Relaxed structures from a DFT study of the reaction O-H* + Zr(NMe2)4 → O-Zr(NMe2)3* + HNMe2 (first ligand exchange) on hydroxylated monoclinic HfO2(-111), with 2.3 terminal OH and 2.3 bridging OH per nm²

They can include metastable forms and reference structures, such as a clean host or a free molecule. Learned potentials proposed many of the starting structures, and made any amorphous part.

A slab (C8H36Hf36N4O78Zr), relaxed in r2SCAN+rVV10 with the first 45 atoms held:
163
Lattice="11.8704 0 0 -4.9449 11.0328 0 0 0 27.5" pbc="T T F"
H 5.751 0.775 6.004
H 0.148 4.439 6
H 6.411 8.122 6.001
O 6.536 0.742 6.556
O 0.933 4.409 6.553
O 7.196 8.091 6.554
H 7.313 2.317 6.789
H 1.708 5.995 6.787
H -3.897 9.674 6.787
O 7.827 3.063 7.194
O 2.221 6.74 7.193
O -3.384 10.418 7.194
O 10.59 0.437 7.717
O 4.985 4.115 7.717
O -0.62 7.793 7.717
O 4.18 0.523 7.891
O -1.425 4.201 7.891
O 4.84 7.878 7.891
O 1.743 1.992 8.309
Hf 9.5 2.307 8.263
O 8.008 5.67 8.308
Hf 3.895 5.984 8.263
O 2.403 9.348 8.307
Hf -1.71 9.662 8.263
Hf 6.26 0.164 8.485
O 8.253 0.694 8.528
Hf 3.756 2.563 8.468
Hf 0.655 3.841 8.484
O 2.648 4.372 8.528
Hf -1.849 6.241 8.467
Hf 6.92 7.519 8.484
O -2.957 8.05 8.527
Hf 4.416 9.918 8.467
Hf 0.508 0.409 8.787
Hf 6.774 4.087 8.787
Hf 1.168 7.764 8.787
O 5.817 2.116 9.188
O 0.213 5.793 9.187
O 6.478 9.47 9.187
O -0.556 2.245 9.378
O 5.71 5.923 9.378
O 0.104 9.6 9.378
O 8.502 3.201 9.728
O 2.897 6.879 9.728
O -2.708 10.556 9.728
O 3.701 2.762 10.425
O -1.902 6.454 10.43
O 4.364 10.136 10.45
O 6.629 0.138 10.808
O 1.006 3.833 10.774
O 7.268 7.527 10.803
O 0.202 0.29 10.946
O 6.468 3.979 10.947
O 0.869 7.66 10.938
Hf 5.506 1.969 11.292
Hf -0.116 5.656 11.286
Hf 6.126 9.352 11.338
Hf -0.269 2.275 11.534
Hf 0.396 9.637 11.542
O 4.223 0.412 11.604
O -1.384 4.093 11.593
Hf 5.995 5.973 11.579
O 4.873 7.763 11.59
O 9.636 1.666 11.693
Hf 8.511 3.491 11.739
O 4.026 5.364 11.698
O -1.599 9.044 11.668
Hf -2.699 10.853 11.741
Hf 2.914 7.176 11.754
Hf 8.403 0.09 12.046
Hf 2.758 3.797 11.957
Hf -2.854 7.48 11.974
O 1.769 1.798 12.326
O 8.041 5.485 12.318
O 2.433 9.145 12.373
O 7.248 1.943 12.501
O 1.631 5.635 12.499
O -3.989 9.308 12.562
O 4.534 2.999 12.813
O -1.056 6.695 12.831
O 5.202 10.258 12.956
O -0.285 2.555 13.548
O 6.023 6.314 13.621
O 0.363 9.863 13.573
O 8.805 3.533 13.882
O 3.202 7.193 13.947
O -2.389 10.895 13.899
O 2.414 3.652 14.046
O -3.172 7.36 14.085
O 3.078 11.031 14.146
Hf 1.465 1.704 14.469
Hf 7.743 5.361 14.454
Hf 2.132 9.036 14.499
O 5.572 1.378 14.647
O -0.011 5.085 14.684
Hf 7.566 1.959 14.761
Hf 4.479 3.199 14.769
Hf 1.98 5.601 14.755
Hf -1.103 6.885 14.787
Hf -3.595 9.315 14.756
O 0.237 0.116 14.857
O 6.478 3.777 14.891
Hf -1.267 3.491 15.001
O 0.899 7.452 15.028
Hf -0.598 10.845 15.013
Hf 5.149 10.639 15.061
Hf 4.957 7.115 15.2
O 6.332 8.747 15.301
O 9.61 1.65 15.448
O 4.033 5.197 15.357
O -1.578 8.931 15.392
O -2.327 5.328 15.536
O 3.896 9.01 15.533
O 3.255 1.664 15.568
O 0.427 2.748 16.033
O 6.84 6.276 16.062
O 1.064 10.095 16.111
H 0.939 3.52 16.424
H 1.535 10.89 16.47
O 7.098 1.527 16.698
O 1.639 4.961 16.685
H 7.32 6.369 16.942
O -3.653 9.393 16.903
H -2.172 7.498 17.229
H 7.82 1.554 17.329
H 2.408 4.865 17.252
H -2.776 9.228 17.263
H 0.603 0.505 17.425
H 2.585 7.062 17.351
N 5.608 10.626 17.365
N 4.722 7.127 17.505
H 3.492 10.473 17.584
H 3.234 8.644 17.747
H 11.132 1.591 17.756
H 4.121 5.115 17.816
Zr 6.469 8.545 17.819
C 11.506 0.576 17.908
H 5.849 5.352 17.888
C 3.374 7.583 17.908
C 4.901 5.811 18.146
C 4.361 10.886 18.094
H 9.168 0.939 18.187
H -2.05 6.018 18.167
C -2.438 7.044 18.184
N 7.999 7.077 18.414
H 11.633 0.428 18.99
H 3.195 7.354 18.964
H -1.887 7.582 18.975
H 4.388 10.498 19.118
H 4.824 5.9 19.236
H 7.9 5.205 19.413
C 7.758 6.278 19.613
N 6.162 8.893 19.824
H -3.665 9.443 19.785
H 6.749 6.421 19.993
H 4.157 8.481 20.287
H 8.46 6.547 20.416
C 7.373 9.341 20.49
C 5.088 8.76 20.776
H 7.23 10.322 20.965
H 7.689 8.636 21.271
H 4.91 9.697 21.325
H 5.319 7.99 21.53

A slab (C6H29Hf36N3O78Zr), relaxed in r2SCAN+rVV10 with the first 45 atoms held:
153
Lattice="11.8704 0 0 -4.9449 11.0328 0 0 0 27.5" pbc="T T F"
H 5.751 0.775 6.004
H 0.148 4.439 6
H 6.411 8.122 6.001
O 6.536 0.742 6.556
O 0.933 4.409 6.553
O 7.196 8.091 6.554
H 7.313 2.317 6.789
H 1.708 5.995 6.787
H -3.897 9.674 6.787
O 7.827 3.063 7.194
O 2.221 6.74 7.193
O -3.384 10.418 7.194
O 10.59 0.437 7.717
O 4.985 4.115 7.717
O -0.62 7.793 7.717
O 4.18 0.523 7.891
O -1.425 4.201 7.891
O 4.84 7.878 7.891
O 1.743 1.992 8.309
Hf 9.5 2.307 8.263
O 8.008 5.67 8.308
Hf 3.895 5.984 8.263
O 2.403 9.348 8.307
Hf -1.71 9.662 8.263
Hf 6.26 0.164 8.485
O 8.253 0.694 8.528
Hf 3.756 2.563 8.468
Hf 0.655 3.841 8.484
O 2.648 4.372 8.528
Hf -1.849 6.241 8.467
Hf 6.92 7.519 8.484
O -2.957 8.05 8.527
Hf 4.416 9.918 8.467
Hf 0.508 0.409 8.787
Hf 6.774 4.087 8.787
Hf 1.168 7.764 8.787
O 5.817 2.115 9.188
O 0.213 5.793 9.187
O 6.478 9.47 9.187
O -0.555 2.245 9.378
O 5.71 5.923 9.378
O 0.105 9.6 9.378
O 8.502 3.201 9.728
O 2.897 6.879 9.728
O -2.708 10.556 9.728
O 3.696 2.756 10.429
O -1.91 6.452 10.44
O 4.363 10.117 10.433
O 6.607 0.145 10.789
O 1.005 3.825 10.788
O 7.287 7.508 10.804
O 0.208 0.291 10.941
O 6.473 3.98 10.936
O 0.864 7.663 10.947
Hf 5.493 1.972 11.287
Hf -0.13 5.668 11.318
Hf 6.159 9.328 11.294
Hf -0.269 2.275 11.532
Hf 6.001 5.963 11.537
O 4.222 0.414 11.627
O -1.385 4.082 11.605
O 4.885 7.773 11.608
Hf 0.386 9.638 11.603
O 9.623 1.676 11.664
Hf 8.511 3.488 11.746
O 4.019 5.366 11.664
Hf 2.901 7.181 11.743
O -1.585 9.033 11.698
Hf -2.687 10.843 11.755
Hf 8.359 0.118 11.974
Hf 2.756 3.807 11.96
Hf -2.814 7.45 12.027
O 1.775 1.784 12.347
O 8.037 5.467 12.363
O 2.429 9.16 12.353
O 7.225 1.943 12.501
O 1.631 5.638 12.5
O -3.965 9.306 12.534
O 4.562 3.017 12.825
O 5.211 10.358 12.841
O -1.064 6.64 12.883
O -0.28 2.532 13.561
O 5.981 6.218 13.568
O 0.36 9.897 13.636
O 8.797 3.482 13.892
O 3.205 7.203 13.9
O 2.42 3.684 14.037
O -2.393 10.885 13.98
O -3.166 7.33 14.145
O 3.095 11.028 14.075
Hf 1.468 1.693 14.478
Hf 7.73 5.343 14.486
Hf 2.1 9.044 14.488
O 6.251 8.749 14.73
O 5.597 1.424 14.802
Hf 7.593 1.926 14.795
Hf 4.503 3.258 14.773
O 0 5.042 14.793
Hf 1.985 5.604 14.773
Hf -3.651 9.292 14.764
Hf 5.139 10.565 14.799
O 0.231 0.098 14.996
Hf -1.269 3.436 15.029
O 6.516 3.782 15.004
Hf -1.104 6.823 14.964
Hf 4.989 7.156 15.017
O 0.921 7.435 14.996
Hf -0.622 10.925 15.21
O 9.67 1.56 15.419
O 4.062 5.265 15.4
O 3.256 1.776 15.507
O 9.487 5.237 15.534
O -1.526 8.923 15.467
O 3.924 9.017 15.564
O 0.423 2.689 16.092
O 6.673 6.391 16.102
O 1.178 10.091 16.083
H 0.951 3.445 16.467
H 7.184 7.134 16.485
H 1.703 10.834 16.482
O 7.363 1.358 16.748
O 1.773 4.941 16.712
O -3.806 8.773 16.755
H 1.64 0.375 17.235
H 8.195 1.317 17.228
H 2.618 4.858 17.163
N -0.969 6.916 17.308
H 0.485 8.475 17.368
N -1.252 10.837 17.503
Zr -2.081 8.787 17.615
H 1.124 6.878 17.685
H 2.681 1.655 17.838
C 2.491 0.579 17.891
H -0.634 4.917 17.925
H -2.34 5.419 17.887
C 0.257 7.519 17.86
C -1.328 5.746 18.118
H 5.139 1.198 18.219
C 4.762 0.192 18.44
H 0.661 10.54 18.38
H 2.19 0.33 18.918
H 0.165 7.67 18.947
H -1.273 5.986 19.187
H 7.474 8.015 19.213
H 4.383 0.192 19.469
N -2.414 8.588 19.658
C 8.138 8.132 20.074
H -0.564 9.103 20.515
H 8.192 7.163 20.592
C -1.556 8.756 20.809
H 7.664 8.845 20.764
H -1.432 7.815 21.367
H -1.969 9.493 21.515

A slab (C6H29Hf36N3O78Zr), relaxed in r2SCAN+rVV10 with the first 45 atoms held:
153
Lattice="11.8704 0 0 -4.9449 11.0328 0 0 0 27.5" pbc="T T F"
H 5.751 0.775 6.004
H 0.148 4.439 6
H 6.411 8.122 6.001
O 6.536 0.742 6.556
O 0.933 4.409 6.553
O 7.196 8.091 6.554
H 7.313 2.317 6.789
H 1.708 5.995 6.787
H -3.897 9.674 6.787
O 7.827 3.063 7.194
O 2.221 6.74 7.193
O -3.384 10.418 7.194
O 10.59 0.437 7.717
O 4.985 4.115 7.717
O -0.62 7.793 7.717
O 4.18 0.523 7.891
O -1.425 4.201 7.891
O 4.84 7.878 7.891
O 1.743 1.992 8.309
Hf 9.5 2.307 8.263
O 8.008 5.67 8.308
Hf 3.895 5.984 8.263
O 2.403 9.348 8.307
Hf -1.71 9.662 8.263
Hf 6.26 0.164 8.485
O 8.253 0.694 8.528
Hf 3.756 2.563 8.468
Hf 0.655 3.841 8.484
O 2.648 4.372 8.528
Hf -1.849 6.241 8.467
Hf 6.92 7.519 8.484
O -2.957 8.05 8.527
Hf 4.416 9.918 8.467
Hf 0.508 0.409 8.787
Hf 6.774 4.087 8.787
Hf 1.168 7.764 8.787
O 5.817 2.115 9.188
O 0.213 5.793 9.187
O 6.478 9.47 9.187
O -0.555 2.245 9.378
O 5.71 5.923 9.378
O 0.105 9.6 9.378
O 8.502 3.201 9.728
O 2.897 6.879 9.728
O -2.708 10.556 9.728
O 3.697 2.755 10.428
O -1.909 6.455 10.439
O 4.363 10.122 10.434
O 6.609 0.144 10.79
O 1.005 3.824 10.786
O 7.287 7.51 10.805
O 0.207 0.291 10.942
O 6.473 3.981 10.936
O 0.865 7.664 10.947
Hf 5.497 1.971 11.285
Hf -0.131 5.669 11.318
Hf 6.158 9.331 11.296
Hf -0.269 2.276 11.532
Hf 6.002 5.964 11.537
O 4.224 0.413 11.626
O -1.387 4.083 11.598
O 4.885 7.772 11.606
Hf 0.387 9.638 11.603
O 9.624 1.676 11.671
Hf 8.511 3.489 11.747
O 4.02 5.364 11.664
Hf 2.902 7.178 11.741
O -1.584 9.033 11.7
Hf -2.686 10.842 11.754
Hf 8.358 0.119 11.982
Hf 2.755 3.806 11.956
Hf -2.814 7.45 12.027
O 1.777 1.782 12.345
O 8.037 5.47 12.36
O 2.43 9.158 12.352
O 7.225 1.944 12.503
O 1.63 5.638 12.498
O -3.965 9.307 12.537
O 4.562 3.012 12.821
O 5.205 10.352 12.845
O -1.062 6.639 12.883
O -0.267 2.554 13.557
O 5.983 6.221 13.568
O 0.365 9.9 13.641
O 8.796 3.496 13.895
O 3.208 7.199 13.898
O 2.423 3.686 14.032
O -2.386 10.885 13.979
O -3.161 7.332 14.146
O 3.081 11.02 14.089
Hf 1.467 1.695 14.475
Hf 7.732 5.345 14.487
Hf 2.11 9.036 14.481
O 6.257 8.744 14.738
O 5.601 1.429 14.831
Hf 7.616 1.933 14.809
Hf 4.503 3.262 14.763
O 0.002 5.043 14.796
Hf 1.985 5.604 14.772
Hf -3.649 9.292 14.765
Hf 5.138 10.563 14.805
O 0.237 0.095 14.989
Hf -1.268 3.434 15.034
O 6.513 3.786 14.997
Hf -1.101 6.821 14.965
Hf 4.992 7.154 15.02
O 0.924 7.435 14.997
Hf -0.621 10.93 15.202
O 9.689 1.542 15.348
O 4.062 5.263 15.402
O 3.255 1.78 15.504
O 9.49 5.241 15.536
O -1.518 8.928 15.473
O 3.923 9.005 15.563
O 0.424 2.687 16.092
O 6.673 6.386 16.108
O 1.193 10.089 16.094
H 0.951 3.443 16.467
H 7.185 7.129 16.489
H 1.757 10.784 16.491
O 1.774 4.938 16.711
O 7.488 1.557 16.793
O -3.798 8.767 16.758
H 1.625 0.346 17.212
H 2.621 4.857 17.158
H 6.694 1.827 17.26
N -0.965 6.916 17.311
H 0.492 8.474 17.384
N -1.256 10.853 17.499
Zr -2.073 8.786 17.613
H 1.13 6.872 17.673
H 2.631 1.647 17.823
C 2.465 0.568 17.875
H -0.645 4.912 17.925
H -2.347 5.428 17.888
C 0.264 7.512 17.864
C -1.332 5.748 18.119
H 4.979 1.295 18.315
H 0.688 10.674 18.336
C 4.726 0.231 18.451
H 2.16 0.312 18.9
H 0.179 7.647 18.952
H -1.273 5.985 19.188
H 7.483 8.127 19.226
H 4.371 0.131 19.484
N -2.38 8.614 19.664
C 8.153 8.223 20.085
H -0.508 9.055 20.519
H 8.164 7.258 20.613
C -1.515 8.751 20.814
H 7.712 8.964 20.768
H -1.429 7.808 21.375
H -1.897 9.507 21.517

A slab (C6H29Hf36N3O78Zr), relaxed in r2SCAN+rVV10 with the first 45 atoms held:
153
Lattice="11.8704 0 0 -4.9449 11.0328 0 0 0 27.5" pbc="T T F"
H 5.751 0.775 6.004
H 0.148 4.439 6
H 6.411 8.122 6.001
O 6.536 0.742 6.556
O 0.933 4.409 6.553
O 7.196 8.091 6.554
H 7.313 2.317 6.789
H 1.708 5.995 6.787
H -3.897 9.674 6.787
O 7.827 3.063 7.194
O 2.221 6.74 7.193
O -3.384 10.418 7.194
O 10.59 0.437 7.717
O 4.985 4.115 7.717
O -0.62 7.793 7.717
O 4.18 0.523 7.891
O -1.425 4.201 7.891
O 4.84 7.878 7.891
O 1.743 1.992 8.309
Hf 9.5 2.307 8.263
O 8.008 5.67 8.308
Hf 3.895 5.984 8.263
O 2.403 9.348 8.307
Hf -1.71 9.662 8.263
Hf 6.26 0.164 8.485
O 8.253 0.694 8.528
Hf 3.756 2.563 8.468
Hf 0.655 3.841 8.484
O 2.648 4.372 8.528
Hf -1.849 6.241 8.467
Hf 6.92 7.519 8.484
O -2.957 8.05 8.527
Hf 4.416 9.918 8.467
Hf 0.508 0.409 8.787
Hf 6.774 4.087 8.787
Hf 1.168 7.764 8.787
O 5.817 2.115 9.188
O 0.213 5.793 9.187
O 6.478 9.47 9.187
O -0.555 2.245 9.378
O 5.71 5.923 9.378
O 0.105 9.6 9.378
O 8.502 3.201 9.728
O 2.897 6.879 9.728
O -2.708 10.556 9.728
O 3.697 2.761 10.43
O -1.908 6.451 10.44
O 4.362 10.119 10.433
O 6.607 0.148 10.789
O 1.007 3.825 10.789
O 7.287 7.507 10.803
O 0.207 0.29 10.94
O 6.473 3.981 10.937
O 0.864 7.663 10.948
Hf 5.492 1.975 11.289
Hf -0.126 5.668 11.318
Hf 6.158 9.328 11.294
Hf -0.269 2.275 11.529
Hf 6.001 5.963 11.539
O 4.222 0.413 11.624
O -1.384 4.083 11.606
O 4.884 7.773 11.604
Hf 0.387 9.639 11.602
O 9.624 1.676 11.664
Hf 8.511 3.488 11.746
O 4.02 5.367 11.671
Hf 2.901 7.182 11.744
O -1.584 9.03 11.698
Hf -2.686 10.839 11.751
Hf 8.358 0.119 11.974
Hf 2.756 3.808 11.966
Hf -2.816 7.448 12.025
O 1.777 1.781 12.341
O 8.039 5.466 12.362
O 2.428 9.164 12.351
O 7.226 1.946 12.503
O 1.631 5.64 12.502
O -3.966 9.303 12.532
O 4.556 3.013 12.831
O 5.21 10.358 12.84
O -1.062 6.638 12.885
O -0.279 2.527 13.559
O 5.995 6.235 13.566
O 0.36 9.897 13.636
O 8.803 3.485 13.894
O 3.205 7.219 13.901
O 2.405 3.676 14.046
O -2.392 10.877 13.972
O -3.161 7.33 14.143
O 3.097 11.03 14.076
Hf 1.474 1.681 14.464
Hf 7.731 5.346 14.489
Hf 2.102 9.046 14.489
O 6.25 8.75 14.728
O 5.602 1.421 14.811
Hf 7.594 1.928 14.799
Hf 4.498 3.258 14.781
O -0.001 5.04 14.808
Hf 2.005 5.607 14.782
Hf -3.653 9.289 14.759
Hf 5.14 10.565 14.8
O 0.232 0.095 14.993
Hf -1.27 3.435 15.021
O 6.519 3.782 14.999
Hf -1.1 6.824 14.956
Hf 4.989 7.155 15.019
O 0.921 7.436 14.997
Hf -0.621 10.925 15.207
O 4.071 5.255 15.338
O 9.676 1.563 15.424
O 3.254 1.763 15.5
O 9.488 5.242 15.547
O -1.525 8.923 15.468
O 3.926 9.021 15.567
O 0.435 2.676 16.094
O 6.673 6.39 16.103
O 1.176 10.09 16.088
H 1.016 3.383 16.45
H 7.182 7.135 16.486
H 1.703 10.834 16.483
O 7.369 1.355 16.75
O 1.852 5.062 16.742
O -3.808 8.772 16.75
H 0.986 5.233 17.124
H 1.627 0.369 17.232
H 8.203 1.311 17.226
N -0.941 6.928 17.323
H 0.414 8.566 17.418
N -1.262 10.845 17.507
Zr -2.085 8.801 17.611
H 1.183 7.051 17.706
H 2.661 1.66 17.824
C 2.475 0.585 17.887
H -2.379 5.512 17.932
C 0.247 7.587 17.893
H -0.732 4.896 17.979
H 5.109 1.237 18.201
C -1.351 5.793 18.154
C 4.751 0.227 18.434
H 0.662 10.589 18.379
H 2.176 0.344 18.916
H 0.147 7.711 18.98
H -1.272 6.038 19.22
H 7.494 7.886 19.177
H 4.377 0.235 19.465
N -2.436 8.572 19.649
C 8.142 8.032 20.045
H -0.626 9.186 20.527
H 8.249 7.062 20.552
H 7.62 8.707 20.739
C -1.6 8.779 20.808
H -1.425 7.841 21.36
H -2.06 9.483 21.517

A slab (C6H29Hf36N3O78Zr), relaxed in r2SCAN+rVV10 with the first 45 atoms held:
153
Lattice="11.8704 0 0 -4.9449 11.0328 0 0 0 27.5" pbc="T T F"
H 5.751 0.775 6.004
H 0.148 4.439 6
H 6.411 8.122 6.001
O 6.536 0.742 6.556
O 0.933 4.409 6.553
O 7.196 8.091 6.554
H 7.313 2.317 6.789
H 1.708 5.995 6.787
H -3.897 9.674 6.787
O 7.827 3.063 7.194
O 2.221 6.74 7.193
O -3.384 10.418 7.194
O 10.59 0.437 7.717
O 4.985 4.115 7.717
O -0.62 7.793 7.717
O 4.18 0.523 7.891
O -1.425 4.201 7.891
O 4.84 7.878 7.891
O 1.743 1.992 8.309
Hf 9.5 2.307 8.263
O 8.008 5.67 8.308
Hf 3.895 5.984 8.263
O 2.403 9.348 8.307
Hf -1.71 9.662 8.263
Hf 6.26 0.164 8.485
O 8.253 0.694 8.528
Hf 3.756 2.563 8.468
Hf 0.655 3.841 8.484
O 2.648 4.372 8.528
Hf -1.849 6.241 8.467
Hf 6.92 7.519 8.484
O -2.957 8.05 8.527
Hf 4.416 9.918 8.467
Hf 0.508 0.409 8.787
Hf 6.774 4.087 8.787
Hf 1.168 7.764 8.787
O 5.817 2.116 9.188
O 0.213 5.793 9.187
O 6.478 9.47 9.187
O -0.556 2.245 9.378
O 5.71 5.923 9.378
O 0.104 9.6 9.378
O 8.502 3.201 9.728
O 2.897 6.879 9.728
O -2.708 10.556 9.728
O 3.696 2.756 10.43
O -1.91 6.452 10.44
O 4.363 10.117 10.433
O 6.607 0.144 10.789
O 1.005 3.824 10.788
O 7.286 7.508 10.805
O 0.208 0.291 10.94
O 6.473 3.98 10.936
O 0.864 7.663 10.948
Hf 5.493 1.972 11.287
Hf -0.13 5.669 11.318
Hf 6.159 9.329 11.294
Hf -0.269 2.275 11.531
Hf 6.001 5.962 11.537
O 4.222 0.414 11.628
O -1.385 4.082 11.605
O 4.885 7.773 11.609
Hf 0.386 9.638 11.603
O 9.623 1.676 11.664
Hf 8.511 3.488 11.746
O 4.019 5.366 11.663
Hf 2.901 7.181 11.743
O -1.585 9.033 11.698
Hf -2.686 10.842 11.754
Hf 8.359 0.118 11.974
Hf 2.756 3.807 11.959
Hf -2.814 7.45 12.027
O 1.775 1.783 12.348
O 8.037 5.467 12.363
O 2.429 9.16 12.353
O 7.225 1.943 12.5
O 1.63 5.639 12.5
O -3.965 9.306 12.535
O 4.562 3.018 12.825
O 5.211 10.359 12.841
O -1.063 6.64 12.883
O -0.28 2.532 13.561
O 5.98 6.217 13.568
O 0.36 9.895 13.637
O 8.797 3.481 13.893
O 3.205 7.203 13.901
O 2.419 3.684 14.036
O -2.393 10.884 13.981
O -3.166 7.33 14.144
O 3.095 11.027 14.076
Hf 1.468 1.693 14.478
Hf 7.73 5.343 14.486
Hf 2.1 9.044 14.487
O 6.251 8.749 14.731
O 5.597 1.424 14.803
Hf 7.593 1.926 14.796
Hf 4.502 3.259 14.772
O 0 5.042 14.794
Hf 1.985 5.604 14.772
Hf -3.651 9.292 14.764
Hf 5.139 10.565 14.799
O 0.231 0.097 14.996
Hf -1.269 3.435 15.03
O 6.516 3.782 15.004
Hf -1.104 6.822 14.964
Hf 4.989 7.156 15.017
O 0.922 7.434 14.997
Hf -0.623 10.926 15.21
O 9.67 1.559 15.42
O 4.061 5.264 15.4
O 3.256 1.777 15.506
O 9.486 5.238 15.534
O -1.526 8.923 15.468
O 3.924 9.017 15.564
O 0.422 2.689 16.092
O 6.672 6.39 16.102
O 1.177 10.089 16.084
H 0.951 3.446 16.465
H 7.184 7.133 16.486
H 1.702 10.831 16.483
O 7.363 1.36 16.749
O 1.771 4.936 16.71
O -3.805 8.771 16.756
H 1.637 0.369 17.227
H 8.196 1.318 17.227
H 2.616 4.852 17.162
N -0.97 6.915 17.31
H 0.491 8.468 17.378
N -1.254 10.84 17.5
Zr -2.08 8.787 17.614
H 1.125 6.866 17.678
H 2.67 1.652 17.834
C 2.485 0.576 17.885
H -0.658 4.908 17.913
H -2.357 5.435 17.893
C 0.26 7.509 17.863
C -1.338 5.747 18.116
H 5.112 1.217 18.229
C 4.755 0.201 18.439
H 0.667 10.566 18.368
H 2.182 0.324 18.911
H 0.173 7.651 18.95
H -1.268 5.979 19.186
H 7.472 8.063 19.226
H 4.379 0.183 19.469
N -2.404 8.6 19.661
C 8.14 8.176 20.084
H -0.542 9.09 20.507
H 8.174 7.212 20.614
C -1.54 8.764 20.807
H 7.682 8.908 20.767
H -1.431 7.826 21.375
H -1.938 9.515 21.506

A slab (C6H29Hf36N3O78Zr), relaxed in r2SCAN+rVV10 with the first 45 atoms held:
153
Lattice="11.8704 0 0 -4.9449 11.0328 0 0 0 27.5" pbc="T T F"
H 5.751 0.775 6.004
H 0.148 4.439 6
H 6.411 8.122 6.001
O 6.536 0.742 6.556
O 0.933 4.409 6.553
O 7.196 8.091 6.554
H 7.313 2.317 6.789
H 1.708 5.995 6.787
H -3.897 9.674 6.787
O 7.827 3.063 7.194
O 2.221 6.74 7.193
O -3.384 10.418 7.194
O 10.59 0.437 7.717
O 4.985 4.115 7.717
O -0.62 7.793 7.717
O 4.18 0.523 7.891
O -1.425 4.201 7.891
O 4.84 7.878 7.891
O 1.743 1.992 8.309
Hf 9.5 2.307 8.263
O 8.008 5.67 8.308
Hf 3.895 5.984 8.263
O 2.403 9.348 8.307
Hf -1.71 9.662 8.263
Hf 6.26 0.164 8.485
O 8.253 0.694 8.528
Hf 3.756 2.563 8.468
Hf 0.655 3.841 8.484
O 2.648 4.372 8.528
Hf -1.849 6.241 8.467
Hf 6.92 7.519 8.484
O -2.957 8.05 8.527
Hf 4.416 9.918 8.467
Hf 0.508 0.409 8.787
Hf 6.774 4.087 8.787
Hf 1.168 7.764 8.787
O 5.817 2.115 9.188
O 0.213 5.793 9.187
O 6.478 9.47 9.187
O -0.555 2.245 9.378
O 5.71 5.923 9.378
O 0.105 9.6 9.378
O 8.502 3.201 9.728
O 2.897 6.879 9.728
O -2.708 10.556 9.728
O 3.697 2.756 10.429
O -1.91 6.453 10.44
O 4.363 10.117 10.433
O 6.607 0.145 10.789
O 1.005 3.824 10.788
O 7.286 7.508 10.805
O 0.208 0.291 10.941
O 6.473 3.981 10.936
O 0.864 7.663 10.948
Hf 5.493 1.972 11.287
Hf -0.13 5.669 11.318
Hf 6.159 9.329 11.294
Hf -0.269 2.275 11.531
Hf 6.001 5.963 11.537
O 4.222 0.414 11.627
O -1.385 4.083 11.605
O 4.885 7.773 11.608
Hf 0.386 9.638 11.603
O 9.623 1.676 11.664
Hf 8.511 3.488 11.746
O 4.019 5.366 11.663
Hf 2.901 7.181 11.743
O -1.585 9.033 11.697
Hf -2.687 10.842 11.754
Hf 8.359 0.118 11.974
Hf 2.756 3.807 11.959
Hf -2.814 7.45 12.027
O 1.775 1.783 12.348
O 8.037 5.467 12.363
O 2.429 9.16 12.353
O 7.225 1.943 12.501
O 1.63 5.639 12.5
O -3.966 9.306 12.535
O 4.563 3.018 12.825
O 5.211 10.358 12.841
O -1.064 6.64 12.884
O -0.28 2.532 13.561
O 5.98 6.217 13.568
O 0.36 9.895 13.637
O 8.797 3.482 13.893
O 3.205 7.203 13.901
O 2.419 3.685 14.036
O -2.393 10.884 13.981
O -3.166 7.331 14.146
O 3.095 11.027 14.076
Hf 1.468 1.693 14.477
Hf 7.73 5.343 14.486
Hf 2.1 9.044 14.487
O 6.252 8.749 14.733
O 5.597 1.423 14.803
Hf 7.593 1.926 14.796
Hf 4.503 3.259 14.772
O 0 5.042 14.794
Hf 1.985 5.604 14.771
Hf -3.65 9.292 14.766
Hf 5.139 10.565 14.8
O 0.231 0.098 14.995
Hf -1.269 3.435 15.029
O 6.516 3.782 15.003
Hf -1.104 6.822 14.964
Hf 4.989 7.156 15.017
O 0.921 7.434 14.997
Hf -0.622 10.927 15.21
O 9.67 1.56 15.42
O 4.061 5.265 15.399
O 3.256 1.777 15.505
O 9.487 5.238 15.534
O -1.526 8.921 15.47
O 3.924 9.017 15.564
O 0.423 2.689 16.092
O 6.672 6.389 16.103
O 1.178 10.089 16.084
H 0.952 3.445 16.466
H 7.182 7.131 16.489
H 1.703 10.832 16.483
O 7.362 1.36 16.75
O 1.772 4.938 16.711
O -3.804 8.781 16.76
H 1.644 0.384 17.221
H 8.194 1.318 17.228
H 2.618 4.854 17.16
N -0.968 6.914 17.312
H 0.483 8.475 17.382
N -1.251 10.839 17.496
Zr -2.078 8.785 17.614
H 1.129 6.874 17.664
H 2.683 1.655 17.843
C 2.492 0.579 17.883
H -0.641 4.91 17.919
H -2.345 5.422 17.888
C 0.262 7.51 17.861
C -1.33 5.743 18.118
H 5.121 1.2 18.247
C 4.755 0.184 18.444
H 0.663 10.545 18.369
H 2.185 0.319 18.906
H 0.183 7.642 18.95
H -1.27 5.977 19.188
H 7.437 8.294 19.248
H 4.375 0.156 19.472
N -2.395 8.649 19.668
C 8.112 8.383 20.104
H -0.498 8.995 20.508
H 8.048 7.449 20.682
H 7.73 9.191 20.746
C -1.524 8.778 20.812
H -1.508 7.859 21.419
H -1.85 9.592 21.478
